Relaxed point defects in TeSe3Cd4 (I-42m)

Each is one defect in a periodic cell, named by the atoms that it adds and removes. Nearby atoms may have rearranged, and its site needn't be the most stable one. Unless it was free, the lattice is the bulk crystal's, which may come from another functional.

One Se vacancy (Cd24Se17Te6, charge +2), relaxed in r2SCAN+rVV10:
47
Lattice="3.1057 -9.317 -6.1918 3.1057 9.317 -6.1918 9.317 -3.1057 6.1918" pbc="T T T"
Se 6.213 -3.173 -9.297
Se 9.28 -0.054 -9.21
Cd 4.692 -4.776 -7.843
Cd 7.641 -1.591 -7.779
Cd 4.307 1.046 -7.438
Se 6.254 -6.154 -6.212
Te 3.186 -3.089 -6.183
Te 9.321 -3.119 -6.188
Te 15.444 -3.108 -6.19
Se 6.247 -0.043 -6.16
Se 12.373 -0.049 -6.224
Te 9.339 3.063 -6.183
Te 3.122 3.165 -6.215
Se 6.145 6.29 -6.162
Cd 5.131 -8.098 -4.987
Cd 7.775 -4.756 -4.562
Cd 13.929 -4.813 -4.569
Cd 10.869 -1.469 -4.58
Cd 7.655 1.523 -4.565
Cd 4.775 4.694 -4.561
Cd 4.726 -1.455 -4.501
Se 12.364 -3.168 -3.183
Se 9.346 -6.261 -3.095
Se 6.3 -3.066 -3.13
Se 9.3 0.033 -3.119
Se 3.108 0.066 -3.1
Se 6.248 3.136 -3.066
Se 9.321 6.218 -3.074
Se 12.387 3.161 -3.042
Cd 10.823 -10.76 -1.658
Cd 7.829 -7.84 -1.66
Cd 10.79 -4.628 -1.611
Cd 7.892 -1.574 -1.583
Cd 1.619 -1.533 -1.64
Cd 4.638 1.647 -1.615
Cd 10.754 1.615 -1.625
Cd 7.865 4.607 -1.569
Cd 4.999 -4.139 -1.197
Se 9.333 -3.123 -0.006
Te 6.177 -0.031 -0.003
Se 9.324 3.091 -0.001
Cd 10.38 -7.416 1.204
Cd 7.82 1.601 1.545
Cd 7.813 -4.549 1.62
Cd 10.8 -1.592 1.565
Cd 4.597 -1.619 1.672
Se 9.307 0.002 3.046

Cd in place of one Se atom (Cd25Se17Te6, charge +3, atomic moments summing to 0.5 μB), relaxed in r2SCAN+rVV10:
48
Lattice="3.1057 -9.317 -6.1918 3.1057 9.317 -6.1918 9.317 -3.1057 6.1918" pbc="T T T"
Se 6.221 -3.169 -9.268
Se 9.3 -0.057 -9.175
Cd 4.704 -4.765 -7.808
Cd 7.633 -1.573 -7.754
Cd 4.442 1.203 -7.504
Se 6.243 -6.148 -6.173
Te 9.287 -3.167 -6.214
Te 3.198 -3.092 -6.15
Se 12.373 -0.055 -6.197
Se 6.245 -0.021 -6.161
Te 3.136 3.187 -6.21
Te 9.357 3.071 -6.147
Se 6.162 6.286 -6.127
Cd 5.138 -8.069 -4.92
Cd 13.917 -4.907 -4.572
Cd 10.731 -1.496 -4.597
Cd 7.65 1.527 -4.56
Cd 7.749 -4.742 -4.518
Cd 4.728 -1.417 -4.496
Cd 4.772 4.697 -4.539
Cd 14.202 -1.225 -4.332
Se 12.39 -3.147 -3.188
Se 9.395 -6.227 -3.098
Se 6.285 -3.042 -3.115
Se 3.132 0.112 -3.075
Se 9.298 0.059 -3.099
Se 6.246 3.135 -3.064
Se 9.322 6.191 -3.109
Se 12.399 3.183 -3.015
Cd 10.789 -10.761 -1.759
Cd 7.808 -7.743 -1.699
Cd 1.758 -1.611 -1.706
Cd 7.878 -1.553 -1.583
Cd 10.775 1.622 -1.612
Cd 4.659 1.681 -1.565
Cd 7.869 4.603 -1.591
Cd 10.773 -4.653 -1.513
Cd 5.011 -4.148 -1.183
Se 9.354 -3.066 -0.006
Te 6.187 -0.018 0.016
Se 9.306 3.083 -0.018
Te 12.346 6.19 -0.018
Cd 10.521 -7.503 1.374
Cd 7.873 -4.536 1.596
Cd 10.835 -1.573 1.573
Cd 7.84 1.587 1.556
Cd 4.608 -1.595 1.673
Se 9.337 0.016 3.063
